Relaxed surfaces of Ga2BiP (I-42d)

Miller indices refer to the conventional cell with roughly a = 6.0 Å, c = 11.8 Å. A slab's termination, or an adsorbate's site, needn't be the most stable one. Unless it was free, the lattice is the bulk crystal's, which may come from another functional.

A (110) slab (6 Bi, 12 Ga and 6 P atoms), relaxed in r2SCAN+rVV10:
24
Lattice="7.126 0 0 -2.2783 6.7519 0 0 0 25.2486" pbc="T T F"
Bi 1.455 6.691 7.028
P 5.98 3.353 7.308
Ga -0.871 5.59 7.823
Ga 3.91 2.49 7.994
Ga 0.075 2.712 9.226
P 2.331 3.436 9.464
Ga 2.191 5.838 9.544
Bi 7.01 0.057 9.636
Ga 3.408 2.438 11.376
P 3.476 0.056 11.499
Bi 5.947 3.424 11.571
Ga -1.056 6.116 11.891
Ga 2.507 6.116 13.357
P 7.039 0.056 13.75
Bi 2.384 3.424 13.678
Ga -0.155 2.438 13.873
Bi 3.447 0.057 15.612
Ga -1.372 5.838 15.704
P 5.894 3.436 15.785
Ga 3.638 2.712 16.022
Ga 0.347 2.49 17.255
Ga 2.692 5.59 17.426
P 2.417 3.353 17.941
Bi -2.108 6.691 18.22

A (102) slab (10 Bi, 20 Ga and 10 P atoms), relaxed in r2SCAN+rVV10:
40
Lattice="5.8774 0 0 0 16.4987 0 0 0 23.104" pbc="T T F"
Bi 0.018 12.271 6.987
Bi 0.125 16.497 7.015
P 0.008 8.243 7.348
P 0.136 4.223 7.396
Ga 4.782 2.3 7.765
Ga 4.921 6.195 7.904
Ga 4.517 14.437 7.9
Ga 4.658 10.097 8.026
Ga 1.307 8.429 9.323
Ga 1.577 12.295 9.269
Bi 2.776 2.027 9.495
Bi 2.795 6.189 9.507
P 2.81 10.263 9.483
P 2.798 14.358 9.485
Ga 1.305 16.232 9.505
Ga 1.063 4.128 9.579
Bi 5.81 12.282 11.442
Ga 4.294 14.525 11.353
P 5.754 16.423 11.449
Ga 4.564 1.999 11.552
Ga 4.009 10.249 11.552
P 5.754 4.074 11.655
Bi 5.81 8.216 11.662
Ga 4.294 5.972 11.751
Ga 1.063 16.37 13.525
Bi 2.776 1.972 13.609
Ga 1.305 4.265 13.599
P 2.798 6.139 13.619
P 2.81 10.234 13.621
Bi 2.795 14.309 13.597
Ga 1.577 8.203 13.835
Ga 1.307 12.069 13.781
Ga 4.658 10.401 15.078
Ga 4.517 6.061 15.204
Ga 4.921 14.303 15.2
Ga 4.782 1.699 15.339
P 0.136 16.275 15.708
P 0.008 12.254 15.756
Bi 0.125 4.001 16.089
Bi 0.018 8.226 16.117

A (211) slab (8 Bi, 16 Ga and 8 P atoms), relaxed in r2SCAN+rVV10 with the first 13 atoms held:
32
Lattice="7.126 0 0 -0.1455 10.9475 0 0 0 24.1466" pbc="T T F"
Ga 4.709 9.925 10.237
Bi 5.841 5.458 10.434
Ga 3.338 6.313 11
Bi 4.702 1.546 11.075
Ga 2.198 2.552 11.272
P 3.417 8.581 11.716
Ga 1.146 9.288 11.79
P 2.278 4.669 12.356
Ga 0.007 5.224 12.8
Bi 1.139 0.757 12.997
Ga 5.761 1.612 13.564
Bi 6.98 7.792 13.638
Ga 4.477 8.798 13.836
P 4.475 2.35 7.335
Bi 3.712 10.639 7.646
Ga 2.7 3.597 8.147
Bi 2.761 6.357 8.224
Ga 1.483 0.091 8.821
Ga 0.362 7.129 9.11
P 0.997 2.371 9.169
Ga 5.826 3.016 9.156
P -0.082 9.373 9.722
P 5.783 3.9 14.253
Ga 3.458 4.698 14.474
P 4.543 10.912 14.885
Ga 2.517 0.731 15.475
Ga 1.472 8.366 15.72
Bi 3.792 7.063 15.847
Ga -0.032 2.918 15.948
Ga 6.539 0.488 16.231
Bi 2.551 3.232 16.576
P 1.126 10.266 16.95

A (001) slab (6 Bi, 12 Ga and 6 P atoms), relaxed in r2SCAN+rVV10:
24
Lattice="5.8774 0 0 0 5.8774 0 0 0 31.8257" pbc="T T F"
Ga 1.7 1.449 8.384
Bi 5.625 3.17 8.353
P 3.126 5.657 8.723
Ga 4.445 1.258 10.092
Ga 1.452 4.594 10.101
P 0.014 0.01 11.532
Bi 2.947 2.935 11.623
Ga 1.195 1.434 13.023
Ga 4.693 4.462 13.012
P 5.876 2.944 14.436
Bi 2.939 0 14.502
Ga 4.408 1.785 15.913
Ga 1.469 4.096 15.913
Bi 5.877 0 17.324
P 2.941 2.944 17.39
Ga 1.744 1.434 18.803
Ga 4.123 4.462 18.814
Bi 5.869 2.935 20.203
P 2.925 0.01 20.293
Ga 4.371 1.258 21.734
Ga 1.486 4.594 21.724
P 5.69 5.657 23.102
Ga 1.238 1.449 23.442
Bi 3.192 3.17 23.472
